Relaxed structures: AgIn3P2Se2

In AgIn3P2Se2, one P atom in 8 was replaced by Si or Te. All runs used one cell of 32 atoms, in which the atoms and the lattice relaxed.

Si substituting for P in AgIn3P2Se2 (P-4m2), 1 in 8, relaxed in r2SCAN (our DFT code):
32
Lattice="0 8.4079 0 -8.3675 0 0 4.1837 4.2039 12.2694" pbc="T T T"
Ag 0 4.236 0.057
Ag 0 8.376 0.057
Se -6.231 4.224 1.598
Se -2.137 4.224 1.598
Se -6.231 8.387 1.598
Se -2.137 8.387 1.598
In -6.298 2.102 3.17
In -2.07 2.102 3.17
In -6.285 6.306 3.209
In -2.083 6.306 3.209
P -4.184 2.102 4.633
Si 0 2.102 4.668
P -4.184 6.306 4.663
P 0 6.306 4.684
In -4.184 4.196 6.127
In 0 4.19 6.14
In -4.184 8.416 6.127
In 0 8.422 6.14
P -2.103 4.23 7.627
P 2.103 4.23 7.627
P -2.103 8.382 7.627
P 2.103 8.382 7.627
In -2.114 10.51 9.04
In 2.114 10.51 9.04
In -2.13 6.306 9.108
In 2.13 6.306 9.108
Se 0 10.51 10.596
Se -4.184 6.306 10.738
Se 0 6.306 10.652
Se -4.184 10.51 10.655
Ag 0 8.431 12.211
Ag 0 12.589 12.211

Si substituting for P in AgIn3P2Se2 (P-4m2), 1 in 8, relaxed in PBEsol (our DFT code):
32
Lattice="0 8.3749 0 -8.3277 0 0 4.1638 4.1874 12.1134" pbc="T T T"
Ag 0 4.218 0.056
Ag 0 8.345 0.056
Se -6.202 4.208 1.533
Se -2.126 4.208 1.533
Se -6.202 8.355 1.533
Se -2.126 8.355 1.533
In -6.269 2.094 3.109
In -2.059 2.094 3.109
In -6.256 6.281 3.148
In -2.072 6.281 3.148
P -4.164 2.094 4.56
Si 0 2.094 4.601
P -4.164 6.281 4.594
P 0 6.281 4.618
In -4.164 4.178 6.046
In -4.164 8.385 6.046
In 0 4.175 6.063
In 0 8.388 6.063
P -2.093 4.214 7.54
P 2.093 4.214 7.54
P -2.093 8.349 7.54
P 2.093 8.349 7.54
In -2.105 10.469 8.945
In 2.105 10.469 8.945
In -2.123 6.281 9.012
In 2.123 6.281 9.012
Se 0 10.469 10.506
Se 0 6.281 10.56
Se -4.164 10.469 10.57
Se -4.164 6.281 10.654
Ag 0 4.168 12.051
Ag 0 8.395 12.051

Si substituting for P in AgIn3P2Se2 (P-4m2), 1 in 8, relaxed in LDA (CP2K):
32
Lattice="0 8.3212 0 -8.2735 0 0 4.1367 4.1606 12.0153" pbc="T T T"
Ag 0 4.19 0.051
Ag 0 8.292 0.051
Se -6.164 4.179 1.513
Se -2.109 4.179 1.513
Se -6.164 8.302 1.513
Se -2.109 8.302 1.513
In -6.23 2.08 3.084
In -2.043 2.08 3.084
In -6.216 6.241 3.118
In -2.057 6.241 3.118
P -4.137 2.08 4.519
Si 0 2.08 4.562
P -4.137 6.241 4.555
P 0 6.241 4.581
In 0 4.145 6.011
In -4.137 4.15 5.997
In -4.137 8.332 5.997
In 0 8.336 6.011
P -2.078 4.186 7.48
P 2.078 4.186 7.48
P -2.078 8.296 7.48
P 2.078 8.296 7.48
In -2.109 6.241 8.942
In 2.109 6.241 8.942
In -2.091 10.402 8.876
In 2.091 10.402 8.876
Se 0 10.402 10.431
Se 0 6.241 10.485
Se -4.137 10.402 10.493
Se -4.137 6.241 10.576
Ag 0 4.141 11.955
Ag 0 8.341 11.955

Te substituting for P in AgIn3P2Se2 (P-4m2), 1 in 8, relaxed in r2SCAN (our DFT code):
32
Lattice="0 8.5458 0 -8.4785 0 0 4.2392 4.2729 12.2534" pbc="T T T"
Se -6.35 4.331 1.571
Se -2.129 4.331 1.571
Se -6.35 8.488 1.571
Se -2.129 8.488 1.571
In -6.129 2.136 2.961
In -2.35 2.136 2.961
In -6.338 6.409 3.186
In -2.14 6.409 3.186
Te 0 2.136 4.641
P 0 6.409 4.645
P -4.239 2.136 4.684
P -4.239 6.409 4.663
In -4.239 4.296 6.124
In -4.239 8.522 6.124
In 0 4.47 6.303
In 0 8.348 6.303
P -2.157 4.297 7.653
P 2.157 4.297 7.653
P -2.157 8.521 7.653
P 2.157 8.521 7.653
In -2.147 6.409 9.141
In 2.147 6.409 9.141
In -2.121 10.682 9.064
In 2.121 10.682 9.064
Se -4.239 10.682 10.62
Se 0 10.682 10.602
Se -4.239 6.409 10.717
Se 0 6.409 10.665
Ag -4.239 8.581 12.233
Ag 0 8.574 12.201
Ag -4.239 12.784 12.233
Ag 0 12.791 12.201

Te substituting for P in AgIn3P2Se2 (P-4m2), 1 in 8, relaxed in PBEsol (our DFT code):
32
Lattice="0 8.5122 0 -8.4339 0 0 4.2169 4.2561 12.0828" pbc="T T T"
Se -6.318 4.313 1.498
Se -2.116 4.313 1.498
Se -6.318 8.455 1.498
Se -2.116 8.455 1.498
In -6.101 2.128 2.899
In -2.333 2.128 2.899
In -6.303 6.384 3.116
In -2.13 6.384 3.116
P -4.217 2.128 4.613
Te 0 2.128 4.569
P -4.217 6.384 4.588
P 0 6.384 4.564
In -4.217 4.28 6.037
In -4.217 8.488 6.037
In 0 4.453 6.214
In 0 8.315 6.214
P -2.147 4.279 7.56
P 2.147 4.279 7.56
P -2.147 8.489 7.56
P 2.147 8.489 7.56
In -2.136 6.384 9.032
In 2.136 6.384 9.032
In -2.109 10.64 8.962
In 2.109 10.64 8.962
Se -4.217 10.64 10.526
Se 0 10.64 10.511
Se -4.217 6.384 10.617
Se 0 6.384 10.566
Ag 0 8.534 12.032
Ag 0 12.746 12.032
Ag -4.217 8.542 12.059
Ag -4.217 12.739 12.059

Te substituting for P in AgIn3P2Se2 (P-4m2), 1 in 8, relaxed in LDA (CP2K):
32
Lattice="0 8.4565 0 -8.3781 0 0 4.1891 4.2282 11.987" pbc="T T T"
Se -6.276 4.286 1.475
Se -2.102 4.286 1.475
Se -6.276 8.399 1.475
Se -2.102 8.399 1.475
In -6.061 2.114 2.874
In -2.317 2.114 2.874
In -6.261 6.342 3.086
In -2.117 6.342 3.086
Te 0 2.114 4.529
P -4.189 6.342 4.549
P 0 6.342 4.524
P -4.189 2.114 4.576
In -4.189 4.253 5.99
In -4.189 8.432 5.99
In 0 4.423 6.163
In 0 8.261 6.163
P -2.133 4.251 7.503
P 2.133 4.251 7.503
P -2.133 8.434 7.503
P 2.133 8.434 7.503
In -2.095 10.571 8.895
In 2.095 10.571 8.895
In -2.122 6.342 8.965
In 2.122 6.342 8.965
Se 0 10.571 10.437
Se -4.189 6.342 10.543
Se 0 6.342 10.492
Se -4.189 10.571 10.453
Ag 0 8.479 11.936
Ag 0 12.662 11.936
Ag -4.189 8.485 11.965
Ag -4.189 12.656 11.965
